Relaxed structures: I4/mcm Ta2B(001) on P4/nmm LiOH(001)

2 cells of Ta2B(001) on 5 of LiOH(001), with [110] along [120]; the film is strained by −3.9% and −3.9% in the plane and +3.3% along its normal. The learned potential PET-MAD placed the film on the substrate, for up to three pairs of terminations. DFT then relaxed up to 6 Å on each side of the interface, with the rest of the substrate held and the rest of the film rigid, and the same atoms of each slab alone.

The interface (20 B, 50 H, 50 Li, 50 O and 40 Ta atoms), relaxed in r2SCAN+rVV10:
210
Lattice="3.5046 7.0091 0 -7.0091 3.5046 0 0 0 46.08" pbc="T T F"
H -0.001 1.744 7.068
H -3.505 5.248 7.068
H -0.001 5.248 7.068
H -3.505 8.753 7.068
H 0 8.753 7.068
O 0.003 1.748 8.024
O -3.501 5.253 8.024
O 0.003 5.253 8.024
O -3.501 8.757 8.024
O 0.003 8.757 8.024
Li -1.751 1.75 8.864
Li -3.503 3.501 8.865
Li 0.002 3.501 8.865
Li -5.255 5.254 8.864
Li -1.751 5.254 8.864
Li 1.754 5.254 8.864
Li -3.503 7.006 8.865
Li 0.002 7.006 8.865
Li -1.751 8.759 8.864
Li -3.503 10.51 8.865
O -5.253 3.502 9.707
O -1.749 3.502 9.707
O -5.253 7.006 9.707
O -1.749 7.006 9.707
O 1.756 7.006 9.707
H -5.268 3.493 10.667
H -1.763 3.493 10.667
H 1.741 3.493 10.667
H -1.763 6.997 10.667
H 1.742 6.997 10.667
H -0.009 1.746 11.144
H -3.513 5.251 11.144
H -0.009 5.251 11.144
H -3.513 8.755 11.144
H -0.009 8.755 11.144
O -3.505 1.752 12.104
O 0 1.752 12.104
O -3.505 5.257 12.104
O 0 5.257 12.104
O -3.505 8.761 12.104
Li 0 0 12.946
Li -1.752 1.752 12.946
Li -3.505 3.505 12.946
Li 0 3.505 12.946
Li -5.257 5.257 12.946
Li -1.752 5.257 12.946
Li 1.752 5.257 12.946
Li -3.505 7.009 12.946
Li 0 7.009 12.946
Li -1.752 8.761 12.946
O -5.257 3.505 13.788
O -1.752 3.505 13.788
O 1.752 3.505 13.788
O -1.752 7.009 13.788
O 1.752 7.009 13.788
H -5.257 3.505 14.752
H -1.752 3.505 14.752
H 1.752 3.505 14.752
H -1.752 7.009 14.752
H 1.752 7.009 14.752
H -3.505 1.752 15.226
H 0 1.752 15.226
H -3.505 5.257 15.226
H 0 5.257 15.226
H -3.505 8.761 15.226
O -3.505 1.752 16.19
O 0 1.752 16.19
O -3.505 5.257 16.19
O 0 5.257 16.19
O -3.505 8.761 16.19
Li 0 0 17.032
Li -1.752 1.752 17.032
Li -3.505 3.505 17.032
Li 0 3.505 17.032
Li -5.257 5.257 17.032
Li -1.752 5.257 17.032
Li 1.752 5.257 17.032
Li -3.505 7.009 17.032
Li 0 7.009 17.032
Li -1.752 8.761 17.032
O -5.257 3.505 17.874
O -1.752 3.505 17.874
O 1.752 3.505 17.874
O -1.752 7.009 17.874
O 1.752 7.009 17.874
H -5.257 3.505 18.838
H -1.752 3.505 18.838
H 1.752 3.505 18.838
H -1.752 7.009 18.838
H 1.752 7.009 18.838
H -3.505 1.752 19.313
H 0 1.752 19.313
H -3.505 5.257 19.313
H 0 5.257 19.313
H -3.505 8.761 19.313
O -3.505 1.752 20.276
O 0 1.752 20.276
O -3.505 5.257 20.276
O 0 5.257 20.276
O -3.505 8.761 20.276
Li 0 0 21.119
Li -1.752 1.752 21.119
Li -3.505 3.505 21.119
Li 0 3.505 21.119
Li -5.257 5.257 21.119
Li -1.752 5.257 21.119
Li 1.752 5.257 21.119
Li -3.505 7.009 21.119
Li 0 7.009 21.119
Li -1.752 8.761 21.119
O -5.257 3.505 21.961
O -1.752 3.505 21.961
O 1.752 3.505 21.961
O -1.752 7.009 21.961
O 1.752 7.009 21.961
H -1.857 3.223 22.876
H -5.278 3.44 22.919
H 1.539 3.634 22.891
H -1.862 7.148 22.907
H 1.794 7.215 22.9
H -3.711 5.794 23.069
H -0.265 2.095 23.226
H 0.676 5.508 23.4
H -0.069 8.226 23.416
H -3.542 8.266 23.478
O -3.465 5.435 23.926
O -0.099 1.831 24.134
Li -1.607 5.075 24.077
O 0.299 5.217 24.237
O 0.039 8.517 24.326
O -3.395 8.532 24.391
Li -3.535 3.523 24.559
Li -5.258 5.314 24.618
Li -3.446 10.471 24.657
Li -1.758 1.767 25.241
Li 0.021 3.529 25.201
O -5.219 3.618 25.328
Li 1.944 5.13 25.338
Li -3.361 6.81 25.312
Li -1.652 8.737 25.28
Li 0.119 6.845 25.355
O -1.832 3.73 25.458
H -1.696 5.444 26.042
O 1.927 6.939 26.03
O -1.625 6.422 26.147
O -5.185 6.88 26.062
H -5.186 3.662 26.307
H -2.367 3.688 26.301
H 2.802 6.974 26.545
H -5.333 6.008 26.559
Ta 1.651 3.793 28.319
Ta -1.398 6.611 28.254
Ta 1.559 6.767 28.307
Ta -1.297 3.653 28.51
Ta 0.487 1.35 28.604
Ta -3.717 2.032 28.564
Ta -3.729 4.812 28.56
Ta -3.01 9.079 28.577
B 0.152 5.223 29.544
B -3.362 6.937 29.549
B -1.624 1.673 29.679
B -5.108 3.436 29.889
Ta 2.167 4.867 30.926
Ta -1.883 5.522 30.928
Ta 0.455 7.211 30.936
Ta -0.176 0.247 30.995
Ta -3.048 3.127 31.004
Ta -0.171 3.179 30.968
Ta -4.786 5.516 30.991
Ta -1.935 8.37 30.984
B -5.116 3.441 32.097
B -1.614 1.688 32.224
B 0.139 5.199 32.226
B -3.365 6.948 32.253
Ta 0.436 1.39 33.47
Ta -3.663 1.99 33.467
Ta -1.312 3.73 33.472
Ta 1.604 3.751 33.472
Ta -3.669 4.897 33.476
Ta -1.329 6.64 33.467
Ta 1.584 6.663 33.469
Ta -3.064 8.998 33.467
B -1.613 1.691 34.691
B -5.117 3.443 34.686
B 0.14 5.195 34.686
B -3.365 6.948 34.691
Ta -0.141 0.251 35.986
Ta -3.084 3.131 35.986
Ta -0.174 3.162 35.986
Ta 2.173 4.883 35.986
Ta -4.805 5.476 35.986
Ta -1.893 5.508 35.986
Ta 0.452 7.229 35.986
Ta -1.926 8.419 35.986
B -1.61 1.692 37.29
B -5.116 3.441 37.292
B 0.141 5.194 37.292
B -3.362 6.949 37.29
Ta 0.425 1.383 38.492
Ta -3.647 2 38.493
Ta -1.304 3.727 38.496
Ta 1.61 3.752 38.493
Ta -3.671 4.912 38.49
Ta -1.327 6.64 38.492
Ta 1.586 6.664 38.49
Ta -3.056 8.984 38.496
B -1.611 1.69 39.209
B -5.114 3.443 39.206
B 0.142 5.195 39.206
B -3.363 6.947 39.209

The strained slab of I4/mcm Ta2B(001) alone (20 B and 40 Ta atoms), relaxed in r2SCAN+rVV10:
60
Lattice="3.5046 7.0091 0 -7.0091 3.5046 0 0 0 24" pbc="T T F"
Ta 0.403 1.354 6.618
Ta -3.655 1.998 6.619
Ta -1.304 3.705 6.618
Ta 1.602 3.75 6.619
Ta -3.701 4.903 6.618
Ta -1.349 6.611 6.618
Ta 1.556 6.656 6.618
Ta -3.056 8.962 6.618
B -1.626 1.676 7.806
B -5.131 3.428 7.805
B 0.126 5.18 7.805
B -3.378 6.933 7.806
Ta -0.153 0.24 9.106
Ta -3.099 3.111 9.107
Ta -0.191 3.149 9.106
Ta 2.158 4.863 9.106
Ta -4.814 5.46 9.106
Ta -1.905 5.497 9.106
Ta 0.443 7.212 9.106
Ta -1.943 8.405 9.107
B -1.626 1.676 10.336
B -5.131 3.428 10.339
B 0.126 5.18 10.339
B -3.378 6.933 10.336
Ta 0.414 1.376 11.609
Ta -3.666 1.976 11.609
Ta -1.326 3.716 11.608
Ta 1.591 3.728 11.609
Ta -3.678 4.893 11.609
Ta -1.338 6.633 11.609
Ta 1.579 6.645 11.609
Ta -3.079 8.972 11.608
B -1.626 1.676 12.829
B -5.13 3.428 12.824
B 0.126 5.18 12.824
B -3.379 6.933 12.829
Ta -0.154 0.235 14.124
Ta -3.097 3.116 14.124
Ta -0.187 3.147 14.124
Ta 2.159 4.868 14.124
Ta -4.818 5.461 14.124
Ta -1.906 5.492 14.124
Ta 0.439 7.214 14.124
Ta -1.939 8.404 14.124
B -1.623 1.677 15.428
B -5.13 3.426 15.43
B 0.127 5.179 15.43
B -3.376 6.933 15.428
Ta 0.411 1.368 16.63
Ta -3.66 1.985 16.631
Ta -1.317 3.712 16.634
Ta 1.596 3.737 16.631
Ta -3.685 4.897 16.628
Ta -1.341 6.625 16.63
Ta 1.572 6.649 16.628
Ta -3.069 8.969 16.634
B -1.624 1.675 17.347
B -5.128 3.428 17.344
B 0.129 5.18 17.344
B -3.377 6.932 17.347

The interface (20 B, 50 H, 50 Li, 50 O and 40 Ta atoms), relaxed in r2SCAN+rVV10:
210
Lattice="3.5046 7.0091 0 -7.0091 3.5046 0 0 0 46.08" pbc="T T F"
H -0.001 1.744 6.913
H -3.505 5.248 6.913
H -0.001 5.248 6.913
H -3.505 8.753 6.913
H 0 8.753 6.913
O 0.003 1.748 7.869
O -3.501 5.253 7.869
O 0.003 5.253 7.869
O -3.501 8.757 7.869
O 0.003 8.757 7.869
Li -1.751 1.75 8.708
Li -3.503 3.501 8.71
Li 0.002 3.501 8.71
Li -5.255 5.254 8.708
Li -1.751 5.254 8.708
Li 1.754 5.254 8.708
Li -3.503 7.006 8.71
Li 0.002 7.006 8.71
Li -1.751 8.759 8.708
Li -3.503 10.51 8.71
O -5.253 3.502 9.552
O -1.749 3.502 9.552
O -5.253 7.006 9.552
O -1.749 7.006 9.552
O 1.756 7.006 9.552
H -5.268 3.493 10.512
H -1.763 3.493 10.512
H 1.741 3.493 10.512
H -1.763 6.997 10.512
H 1.742 6.997 10.512
H -0.009 1.746 10.989
H -3.513 5.251 10.989
H -0.009 5.251 10.989
H -3.513 8.755 10.989
H -0.009 8.755 10.989
O -3.505 1.752 11.948
O 0 1.752 11.948
O -3.505 5.257 11.948
O 0 5.257 11.948
O -3.505 8.761 11.948
Li 0 0 12.791
Li -1.752 1.752 12.791
Li -3.505 3.505 12.791
Li 0 3.505 12.791
Li -5.257 5.257 12.791
Li -1.752 5.257 12.791
Li 1.752 5.257 12.791
Li -3.505 7.009 12.791
Li 0 7.009 12.791
Li -1.752 8.761 12.791
O -5.257 3.505 13.633
O -1.752 3.505 13.633
O 1.752 3.505 13.633
O -1.752 7.009 13.633
O 1.752 7.009 13.633
H -5.257 3.505 14.597
H -1.752 3.505 14.597
H 1.752 3.505 14.597
H -1.752 7.009 14.597
H 1.752 7.009 14.597
H -3.505 1.752 15.071
H 0 1.752 15.071
H -3.505 5.257 15.071
H 0 5.257 15.071
H -3.505 8.761 15.071
O -3.505 1.752 16.035
O 0 1.752 16.035
O -3.505 5.257 16.035
O 0 5.257 16.035
O -3.505 8.761 16.035
Li 0 0 16.877
Li -1.752 1.752 16.877
Li -3.505 3.505 16.877
Li 0 3.505 16.877
Li -5.257 5.257 16.877
Li -1.752 5.257 16.877
Li 1.752 5.257 16.877
Li -3.505 7.009 16.877
Li 0 7.009 16.877
Li -1.752 8.761 16.877
O -5.257 3.505 17.719
O -1.752 3.505 17.719
O 1.752 3.505 17.719
O -1.752 7.009 17.719
O 1.752 7.009 17.719
H -5.257 3.505 18.683
H -1.752 3.505 18.683
H 1.752 3.505 18.683
H -1.752 7.009 18.683
H 1.752 7.009 18.683
H -3.505 1.752 19.157
H 0 1.752 19.157
H -3.505 5.257 19.157
H 0 5.257 19.157
H -3.505 8.761 19.157
O -3.505 1.752 20.121
O 0 1.752 20.121
O -3.505 5.257 20.121
O 0 5.257 20.121
O -3.505 8.761 20.121
Li 0 0 20.964
Li -1.752 1.752 20.964
Li -3.505 3.505 20.964
Li 0 3.505 20.964
Li -5.257 5.257 20.964
Li -1.752 5.257 20.964
Li 1.752 5.257 20.964
Li -3.505 7.009 20.964
Li 0 7.009 20.964
Li -1.752 8.761 20.964
O -5.257 3.505 21.806
O -1.752 3.505 21.806
O 1.752 3.505 21.806
O -1.752 7.009 21.806
O 1.752 7.009 21.806
H -1.511 3.509 22.738
H 1.415 3.722 22.684
H -5.163 3.751 22.733
H 1.994 6.614 22.653
H -1.6 7.153 22.745
H 0.249 1.977 22.976
H -2.99 9.072 23.02
H -0.398 5.473 23.144
H -3.132 4.657 23.185
H -0.601 9.04 23.303
Li -3.822 6.908 23.838
O -3.442 8.781 23.819
Li -1.913 1.325 23.915
O -0.067 1.815 23.869
O -3.448 5.025 24.017
O -0.179 5.244 24.051
O -0.24 8.709 24.132
Li -0.003 0.041 24.718
Li 1.733 5.302 24.69
Li -5.241 5.199 24.84
Li -0.023 3.498 24.912
Li -1.832 5.199 25.064
Li -0.124 6.983 25.08
Li -3.542 3.376 25.237
O -5.168 7.022 25.183
Li -1.933 8.691 25.156
O 1.733 7.046 25.299
O -5.383 3.513 25.65
O -1.665 3.676 26.134
O -1.779 6.797 26.136
H -4.908 7.062 26.126
H -1.618 2.708 26.248
H -2.751 6.879 26.153
H 1.838 7.34 26.223
H -5.623 3.556 26.599
B -2.333 1.606 27.929
B -4.068 6.94 27.934
Ta -1.906 3.731 28.364
Ta -1.944 6.597 28.38
Ta -0.202 1.299 28.674
Ta 0.906 3.731 28.679
Ta -4.373 4.84 28.68
Ta 0.907 6.594 28.698
Ta -3.678 9.013 28.668
Ta -0.873 9.037 28.689
B -2.278 1.704 29.713
B -3.991 6.915 29.714
B -0.573 5.166 29.89
B -5.786 3.427 30.089
Ta -3.696 3.096 31.139
Ta -0.869 3.12 31.11
Ta 1.526 4.841 31.148
Ta -5.462 5.514 31.147
Ta -2.588 5.499 31.09
Ta -0.214 7.237 31.131
Ta -2.619 8.344 31.138
Ta 2.631 7.259 31.153
B -5.786 3.418 32.198
B -0.54 5.171 32.297
B -2.286 1.668 32.471
B -4.031 6.92 32.472
Ta -0.243 1.369 33.639
Ta -1.99 3.707 33.637
Ta 0.93 3.712 33.638
Ta -4.333 4.878 33.638
Ta -1.995 6.626 33.639
Ta 0.923 6.631 33.638
Ta -3.742 8.964 33.637
Ta -0.822 8.969 33.638
B -2.284 1.664 34.785
B -4.036 6.921 34.785
B -5.788 3.417 34.947
B -0.531 5.169 34.947
Ta -3.724 3.089 36.149
Ta -0.86 3.104 36.148
Ta 1.533 4.842 36.149
Ta -5.462 5.482 36.148
Ta -2.596 5.494 36.148
Ta -0.205 7.235 36.148
Ta 2.661 7.247 36.148
Ta -2.612 8.361 36.148
B -5.788 3.416 37.285
B -0.531 5.168 37.285
B -2.28 1.666 37.517
B -4.033 6.922 37.517
Ta -0.2 1.332 38.633
Ta -1.949 3.748 38.639
Ta 0.893 3.752 38.635
Ta -4.369 4.841 38.633
Ta -1.952 6.589 38.633
Ta 0.888 6.593 38.633
Ta -3.701 9.005 38.639
Ta -0.86 9.009 38.635
B -2.282 1.664 39.294
B -4.034 6.92 39.294

The strained slab of I4/mcm Ta2B(001) alone (20 B and 40 Ta atoms), relaxed in r2SCAN+rVV10:
60
Lattice="3.5046 7.0091 0 -7.0091 3.5046 0 0 0 25.6" pbc="T T F"
B -2.227 1.656 7.074
B -3.98 6.913 7.074
Ta -0.142 1.307 7.793
Ta -1.879 3.742 7.793
Ta 0.944 3.757 7.793
Ta -4.329 4.827 7.793
Ta -1.894 6.564 7.793
Ta 0.928 6.579 7.793
Ta -3.631 8.999 7.794
Ta -0.809 9.014 7.793
B -2.228 1.656 8.867
B -3.98 6.913 8.868
B -5.732 3.408 9.192
B -0.475 5.16 9.192
Ta -3.65 3.076 10.297
Ta -0.807 3.078 10.297
Ta 1.607 4.829 10.297
Ta -5.4 5.49 10.297
Ta -2.558 5.492 10.297
Ta -0.143 7.243 10.297
Ta 2.699 7.245 10.297
Ta -2.559 8.335 10.297
B -5.732 3.408 11.383
B -0.475 5.16 11.383
B -2.228 1.656 11.645
B -3.98 6.913 11.644
Ta -0.186 1.361 12.8
Ta -1.932 3.699 12.798
Ta 0.987 3.704 12.799
Ta -4.276 4.87 12.799
Ta -1.938 6.617 12.8
Ta 0.981 6.622 12.799
Ta -3.684 8.956 12.798
Ta -0.765 8.96 12.799
B -2.227 1.655 13.945
B -3.979 6.912 13.945
B -5.731 3.408 14.108
B -0.474 5.16 14.108
Ta -3.666 3.081 15.31
Ta -0.802 3.096 15.309
Ta 1.591 4.833 15.31
Ta -5.404 5.474 15.309
Ta -2.539 5.486 15.309
Ta -0.148 7.226 15.309
Ta 2.718 7.238 15.309
Ta -2.554 8.353 15.309
B -5.73 3.407 16.446
B -0.473 5.16 16.446
B -2.223 1.657 16.678
B -3.975 6.914 16.678
Ta -0.143 1.323 17.794
Ta -1.892 3.74 17.8
Ta 0.95 3.743 17.796
Ta -4.312 4.832 17.794
Ta -1.895 6.58 17.794
Ta 0.945 6.585 17.794
Ta -3.644 8.996 17.8
Ta -0.802 9 17.796
B -2.224 1.655 18.455
B -3.977 6.912 18.455

The interface (20 B, 50 H, 50 Li, 50 O and 40 Ta atoms), relaxed in r2SCAN+rVV10:
210
Lattice="3.5046 7.0091 0 -7.0091 3.5046 0 0 0 46.08" pbc="T T F"
H -0.001 1.744 6.811
H -3.505 5.248 6.811
H -0.001 5.248 6.811
H -3.505 8.753 6.811
H 0 8.753 6.811
O 0.003 1.748 7.767
O -3.501 5.253 7.767
O 0.003 5.253 7.767
O -3.501 8.757 7.767
O 0.003 8.757 7.767
Li -1.751 1.75 8.606
Li -3.503 3.501 8.608
Li 0.002 3.501 8.608
Li -5.255 5.254 8.606
Li -1.751 5.254 8.606
Li 1.754 5.254 8.606
Li -3.503 7.006 8.608
Li 0.002 7.006 8.608
Li -1.751 8.759 8.606
Li -3.503 10.51 8.608
O -5.253 3.502 9.45
O -1.749 3.502 9.45
O -5.253 7.006 9.45
O -1.749 7.006 9.45
O 1.756 7.006 9.45
H -5.268 3.493 10.41
H -1.763 3.493 10.41
H 1.741 3.493 10.41
H -1.763 6.997 10.41
H 1.742 6.997 10.41
H -0.009 1.746 10.886
H -3.513 5.251 10.886
H -0.009 5.251 10.886
H -3.513 8.755 10.886
H -0.009 8.755 10.886
O -3.505 1.752 11.846
O 0 1.752 11.846
O -3.505 5.257 11.846
O 0 5.257 11.846
O -3.505 8.761 11.846
Li 0 0 12.689
Li -1.752 1.752 12.689
Li -3.505 3.505 12.689
Li 0 3.505 12.689
Li -5.257 5.257 12.689
Li -1.752 5.257 12.689
Li 1.752 5.257 12.689
Li -3.505 7.009 12.689
Li 0 7.009 12.689
Li -1.752 8.761 12.689
O -5.257 3.505 13.531
O -1.752 3.505 13.531
O 1.752 3.505 13.531
O -1.752 7.009 13.531
O 1.752 7.009 13.531
H -5.257 3.505 14.495
H -1.752 3.505 14.495
H 1.752 3.505 14.495
H -1.752 7.009 14.495
H 1.752 7.009 14.495
H -3.505 1.752 14.969
H 0 1.752 14.969
H -3.505 5.257 14.969
H 0 5.257 14.969
H -3.505 8.761 14.969
O -3.505 1.752 15.933
O 0 1.752 15.933
O -3.505 5.257 15.933
O 0 5.257 15.933
O -3.505 8.761 15.933
Li 0 0 16.775
Li -1.752 1.752 16.775
Li -3.505 3.505 16.775
Li 0 3.505 16.775
Li -5.257 5.257 16.775
Li -1.752 5.257 16.775
Li 1.752 5.257 16.775
Li -3.505 7.009 16.775
Li 0 7.009 16.775
Li -1.752 8.761 16.775
O -5.257 3.505 17.617
O -1.752 3.505 17.617
O 1.752 3.505 17.617
O -1.752 7.009 17.617
O 1.752 7.009 17.617
H -5.257 3.505 18.581
H -1.752 3.505 18.581
H 1.752 3.505 18.581
H -1.752 7.009 18.581
H 1.752 7.009 18.581
H -3.505 1.752 19.055
H 0 1.752 19.055
H -3.505 5.257 19.055
H 0 5.257 19.055
H -3.505 8.761 19.055
O -3.505 1.752 20.019
O 0 1.752 20.019
O -3.505 5.257 20.019
O 0 5.257 20.019
O -3.505 8.761 20.019
Li 0 0 20.861
Li -1.752 1.752 20.861
Li -3.505 3.505 20.861
Li 0 3.505 20.861
Li -5.257 5.257 20.861
Li -1.752 5.257 20.861
Li 1.752 5.257 20.861
Li -3.505 7.009 20.861
Li 0 7.009 20.861
Li -1.752 8.761 20.861
O -5.257 3.505 21.704
O -1.752 3.505 21.704
O 1.752 3.505 21.704
O -1.752 7.009 21.704
O 1.752 7.009 21.704
H -5.253 3.501 22.664
H -1.756 3.501 22.664
H 1.748 3.512 22.664
H -1.758 7.007 22.665
H 1.75 7.01 22.664
H 0.011 1.758 23.063
H -3.448 5.205 23.135
H 0.03 5.312 23.134
H -3.474 8.693 23.121
H -0.037 8.746 23.164
O 0.016 1.75 24.024
O -3.464 5.222 24.095
O 0.029 5.264 24.093
O -3.481 8.721 24.081
O 0.003 8.749 24.124
Li -3.487 10.502 24.841
Li -1.729 1.74 24.885
Li 0.028 3.495 24.862
Li -5.242 5.242 24.873
Li -1.716 5.237 24.932
Li 1.78 5.24 24.942
Li -3.483 6.978 24.928
Li -3.487 3.488 24.987
Li 0.024 7.002 24.989
Li -1.747 8.745 24.978
O -5.278 3.521 25.721
O -5.244 6.974 25.732
O 1.797 6.998 25.727
O -1.707 3.483 25.768
O -1.73 6.991 25.78
H -1.509 3.377 26.702
H 1.681 3.439 26.689
H -5.308 3.55 26.682
H -1.863 6.814 26.716
H 1.954 7.079 26.672
B -1.149 1.053 28.607
B -4.654 2.793 28.61
B 0.598 4.55 28.588
B -2.913 6.303 28.607
Ta -2.617 2.499 29.339
Ta 0.3 2.513 29.338
Ta -4.356 4.836 29.335
Ta -1.441 4.854 29.329
Ta 0.902 6.59 29.327
Ta -4.372 7.757 29.336
Ta -1.454 7.766 29.334
Ta -3.191 10.111 29.338
B -1.153 1.045 30.526
B -4.657 2.797 30.533
B 0.598 4.553 30.526
B -2.906 6.303 30.526
Ta -0.847 3.083 31.842
Ta -6.125 4.245 31.844
Ta -3.21 4.267 31.844
Ta -0.868 5.996 31.842
Ta 2.045 6.018 31.841
Ta -4.942 6.609 31.842
Ta -2.6 8.339 31.843
Ta 0.315 8.359 31.843
B -1.153 1.046 33.116
B -4.657 2.798 33.111
B 0.599 4.55 33.113
B -2.905 6.303 33.117
Ta -2.615 2.503 34.352
Ta 0.303 2.507 34.351
Ta -4.362 4.841 34.35
Ta -1.442 4.846 34.351
Ta 0.895 6.593 34.35
Ta -4.367 7.76 34.352
Ta -1.449 7.764 34.351
Ta -3.195 10.102 34.351
B -1.152 1.045 35.577
B -4.657 2.797 35.583
B 0.6 4.55 35.583
B -2.904 6.302 35.577
Ta -0.835 3.077 36.858
Ta -6.13 4.233 36.858
Ta -3.221 4.271 36.857
Ta -0.873 5.985 36.858
Ta 2.036 6.023 36.857
Ta -4.934 6.618 36.858
Ta -2.587 8.334 36.858
Ta 0.323 8.37 36.858
B -1.151 1.044 38.127
B -4.654 2.798 38.123
B 0.603 4.55 38.123
B -2.903 6.301 38.127
Ta -2.618 2.49 39.312
Ta 0.291 2.516 39.313
Ta -4.348 4.834 39.313
Ta -1.432 4.86 39.313
Ta 0.909 6.587 39.313
Ta -4.371 7.747 39.312
Ta -1.461 7.773 39.313
Ta -3.184 10.117 39.313

The strained slab of I4/mcm Ta2B(001) alone (20 B and 40 Ta atoms), relaxed in r2SCAN+rVV10:
60
Lattice="3.5046 7.0091 0 -7.0091 3.5046 0 0 0 24" pbc="T T F"
B -1.146 1.037 6.621
B -4.651 2.788 6.621
B 0.606 4.54 6.621
B -2.898 6.294 6.621
Ta -2.613 2.483 7.37
Ta 0.301 2.503 7.371
Ta -4.345 4.826 7.37
Ta -1.431 4.846 7.37
Ta 0.912 6.578 7.37
Ta -4.365 7.74 7.37
Ta -1.451 7.76 7.371
Ta -3.184 10.103 7.37
B -1.146 1.036 8.562
B -4.651 2.789 8.563
B 0.606 4.541 8.563
B -2.899 6.293 8.562
Ta -0.839 3.072 9.879
Ta -6.119 4.233 9.879
Ta -3.206 4.257 9.879
Ta -0.863 5.986 9.879
Ta 2.051 6.009 9.879
Ta -4.934 6.601 9.879
Ta -2.591 8.329 9.879
Ta 0.322 8.353 9.879
B -1.147 1.036 11.159
B -4.651 2.789 11.155
B 0.606 4.541 11.155
B -2.899 6.293 11.159
Ta -2.609 2.493 12.388
Ta 0.31 2.498 12.387
Ta -4.356 4.831 12.387
Ta -1.436 4.836 12.388
Ta 0.901 6.584 12.387
Ta -4.361 7.75 12.388
Ta -1.443 7.755 12.387
Ta -3.189 10.093 12.388
B -1.145 1.036 13.614
B -4.651 2.788 13.619
B 0.606 4.54 13.619
B -2.898 6.293 13.614
Ta -0.829 3.068 14.894
Ta -6.124 4.224 14.894
Ta -3.215 4.262 14.894
Ta -0.867 5.976 14.894
Ta 2.042 6.014 14.894
Ta -4.928 6.609 14.895
Ta -2.581 8.325 14.894
Ta 0.329 8.361 14.895
B -1.145 1.035 16.164
B -4.648 2.789 16.159
B 0.609 4.541 16.159
B -2.897 6.292 16.164
Ta -2.612 2.481 17.348
Ta 0.297 2.507 17.349
Ta -4.342 4.825 17.349
Ta -1.426 4.851 17.35
Ta 0.915 6.577 17.349
Ta -4.364 7.737 17.348
Ta -1.455 7.764 17.349
Ta -3.178 10.108 17.35
